Relaxed structures: Im-3m Li(111) on Pm-3m SrHg(111)

4 cells of Li(111) on 3 of SrHg(111), with [1-10] along [1-21]; the film is strained by −1.6% and −1.6% in the plane and +0.9% along its normal. The learned potential PET-MAD placed the film on the substrate, for up to three pairs of terminations. DFT then relaxed up to 6 Å on each side of the interface, with the rest of the substrate held and the rest of the film rigid, and the same atoms of each slab alone.

The interface (Hg18Li48Sr18), relaxed in r2SCAN+rVV10:
84
Lattice="0 9.6721 0 -8.3763 -4.8361 0 0 0 38.4" pbc="T T F"
Sr -5.579 -0.001 6.908
Sr -8.371 4.835 6.908
Sr -2.787 4.835 6.908
Hg -8.374 -1.615 8.076
Hg -5.582 3.221 8.076
Hg -2.789 8.057 8.076
Sr -8.372 1.611 9.254
Sr -2.787 1.611 9.254
Sr -5.58 6.447 9.254
Hg -8.375 -4.836 10.314
Hg -5.582 0 10.314
Hg -2.79 4.836 10.314
Sr -8.373 -1.614 11.505
Sr -5.581 3.223 11.505
Sr -2.789 8.059 11.505
Hg -5.584 -3.224 12.633
Hg -2.792 1.612 12.633
Hg 0 6.448 12.633
Sr -5.584 0 13.773
Sr 0 0 13.773
Sr -2.792 4.836 13.773
Hg -8.368 -1.622 14.915
Hg -2.784 -1.597 14.929
Hg -5.584 3.228 14.954
Sr -5.569 -3.212 16.032
Sr -0.015 6.455 16.026
Sr -2.813 1.632 16.079
Hg -5.579 0.009 17.063
Hg -8.334 4.856 17.087
Hg -2.81 4.85 17.2
Sr -0.018 3.264 18.262
Sr -2.72 8.068 18.322
Sr -5.631 3.24 18.37
Hg -5.534 -3.144 19.393
Hg -0.015 6.301 19.474
Hg -2.962 1.602 19.559
Li -5.271 -0.103 19.674
Li -0.116 0.274 19.774
Li -2.887 4.979 20.004
Li -6.834 -1.717 21.285
Li -6.477 1.644 21.377
Li -1.4 2.666 21.42
Li -6.165 4.945 21.509
Li -1.136 7.742 21.455
Li -4.227 7.171 21.9
Li -3.251 0.285 22.039
Li -4.128 3.033 22.124
Li -0.438 5.171 22.169
Li -0.301 0.536 22.769
Li -2.939 5.247 23.598
Li -7.37 2.863 23.73
Li -7.429 -1.886 23.869
Li -5.559 0.41 24.081
Li -1.927 2.523 24.418
Li -5.859 5.346 24.378
Li -1.929 8.048 24.368
Li -4.568 -2.005 25.445
Li -4.609 2.92 25.419
Li -0.326 5.315 25.354
Li -0.212 0.44 25.673
Li -7.312 -1.961 26.616
Li -3.124 0.457 26.616
Li -7.312 2.875 26.616
Li -3.124 5.293 26.616
Li -5.913 0.456 27.498
Li -1.725 2.874 27.498
Li -5.913 5.292 27.498
Li -1.725 7.71 27.498
Li -4.515 -1.961 28.628
Li -0.327 0.457 28.628
Li -4.515 2.875 28.628
Li -0.327 5.293 28.628
Li -7.308 -1.962 29.66
Li -3.119 0.456 29.66
Li -7.308 2.874 29.66
Li -3.119 5.292 29.66
Li -5.91 0.458 30.349
Li -1.722 2.876 30.349
Li -5.91 5.294 30.349
Li -1.722 7.712 30.349
Li -4.513 -1.961 31.694
Li -0.325 0.457 31.694
Li -4.513 2.875 31.694
Li -0.325 5.293 31.694

The strained slab of Im-3m Li(111) alone (Li48), relaxed in r2SCAN+rVV10:
48
Lattice="0 9.6721 0 -8.3763 -4.8361 0 0 0 25.6" pbc="T T F"
Li -7.349 -1.943 7.068
Li -3.161 0.476 7.068
Li -7.349 2.894 7.068
Li -3.161 5.312 7.068
Li -5.951 0.479 8.341
Li -1.762 2.897 8.341
Li -5.951 5.315 8.341
Li -1.762 7.733 8.341
Li -4.556 -1.944 9.063
Li -0.368 0.474 9.063
Li -4.556 2.892 9.063
Li -0.368 5.31 9.063
Li -7.351 -1.949 10.18
Li -3.163 0.469 10.18
Li -7.351 2.887 10.18
Li -3.163 5.305 10.18
Li -5.952 0.47 11.27
Li -1.764 2.888 11.27
Li -5.952 5.306 11.27
Li -1.764 7.724 11.27
Li -4.555 -1.949 12.204
Li -0.367 0.469 12.204
Li -4.555 2.887 12.204
Li -0.367 5.305 12.204
Li -7.347 -1.952 13.325
Li -3.159 0.466 13.325
Li -7.347 2.884 13.325
Li -3.159 5.302 13.325
Li -5.948 0.465 14.207
Li -1.76 2.883 14.207
Li -5.948 5.301 14.207
Li -1.76 7.719 14.207
Li -4.551 -1.952 15.337
Li -0.363 0.466 15.337
Li -4.551 2.884 15.337
Li -0.363 5.302 15.337
Li -7.343 -1.953 16.369
Li -3.155 0.465 16.369
Li -7.343 2.883 16.369
Li -3.155 5.301 16.369
Li -5.946 0.467 17.058
Li -1.758 2.885 17.058
Li -5.946 5.303 17.058
Li -1.758 7.721 17.058
Li -4.548 -1.952 18.404
Li -0.36 0.466 18.404
Li -4.548 2.884 18.404
Li -0.36 5.302 18.404

The interface (Hg18Li48Sr18), relaxed in r2SCAN+rVV10:
84
Lattice="0 9.6721 0 -8.3763 -4.8361 0 0 0 38.4" pbc="T T F"
Hg -8.373 -1.609 6.676
Hg -2.789 -1.609 6.676
Hg -5.581 3.227 6.676
Sr -5.58 -3.222 7.546
Sr -8.372 1.614 7.546
Sr -2.787 1.614 7.546
Hg -8.375 -4.835 8.686
Hg -5.583 0.001 8.686
Hg -2.791 4.837 8.686
Sr -8.374 -1.611 9.918
Sr -2.79 -1.611 9.918
Sr -5.582 3.225 9.918
Hg -5.585 -3.221 10.964
Hg -2.793 1.616 10.964
Hg -0.001 6.452 10.964
Sr -5.584 0 12.134
Sr 0 0 12.134
Sr -2.792 4.836 12.134
Hg -2.792 -1.612 13.274
Hg -5.584 3.224 13.274
Hg 0 3.224 13.274
Sr -5.586 -3.217 14.362
Sr -2.783 1.61 14.362
Sr -0.005 6.446 14.363
Hg -5.567 -0.008 15.511
Hg -8.374 4.831 15.511
Hg -2.78 4.838 15.511
Sr -5.577 3.224 16.573
Sr -2.787 8.059 16.646
Sr -8.37 -1.612 16.669
Hg -8.362 1.615 17.705
Hg -2.783 1.608 17.704
Hg -5.569 6.439 17.707
Sr -5.588 0.067 18.861
Sr -8.331 4.811 18.87
Sr -2.851 4.816 18.866
Li -5.718 -2.901 20.343
Li -2.471 1.588 20.339
Li -0.201 6.173 20.336
Li -5.586 3.228 20.567
Li -0.016 3.221 20.972
Li -2.786 -1.601 21.126
Li -4.449 0.879 22.074
Li -8.165 3.397 22.07
Li -4.13 5.378 22.07
Li -7.103 -3.784 22.732
Li -7.139 0.563 22.738
Li -2.525 3.191 22.749
Li -1.628 0.47 23.448
Li -5.167 -1.657 23.471
Li -1.561 6.009 23.461
Li -5.588 3.232 23.678
Li -8.371 -1.608 24.501
Li -4.218 0.933 24.883
Li -8.252 3.224 24.887
Li -4.24 5.557 24.894
Li -2.775 -1.582 25.603
Li -7.011 -3.966 25.743
Li -6.983 0.759 25.742
Li -2.703 3.254 25.748
Li -5.562 -1.588 26.839
Li -1.374 0.83 26.839
Li -5.562 3.248 26.839
Li -1.374 5.666 26.839
Li -8.351 -1.589 27.721
Li -4.163 0.829 27.721
Li -8.351 3.247 27.721
Li -4.163 5.665 27.721
Li -6.954 -4.006 28.851
Li -2.766 -1.588 28.851
Li -6.954 0.83 28.851
Li -2.766 3.248 28.851
Li -5.558 -1.589 29.882
Li -1.37 0.829 29.882
Li -5.558 3.247 29.882
Li -1.37 5.665 29.882
Li -8.349 -1.587 30.572
Li -4.161 0.831 30.572
Li -8.349 3.249 30.572
Li -4.161 5.667 30.572
Li -6.952 -4.006 31.917
Li -2.763 -1.588 31.917
Li -6.952 0.83 31.917
Li -2.763 3.248 31.917
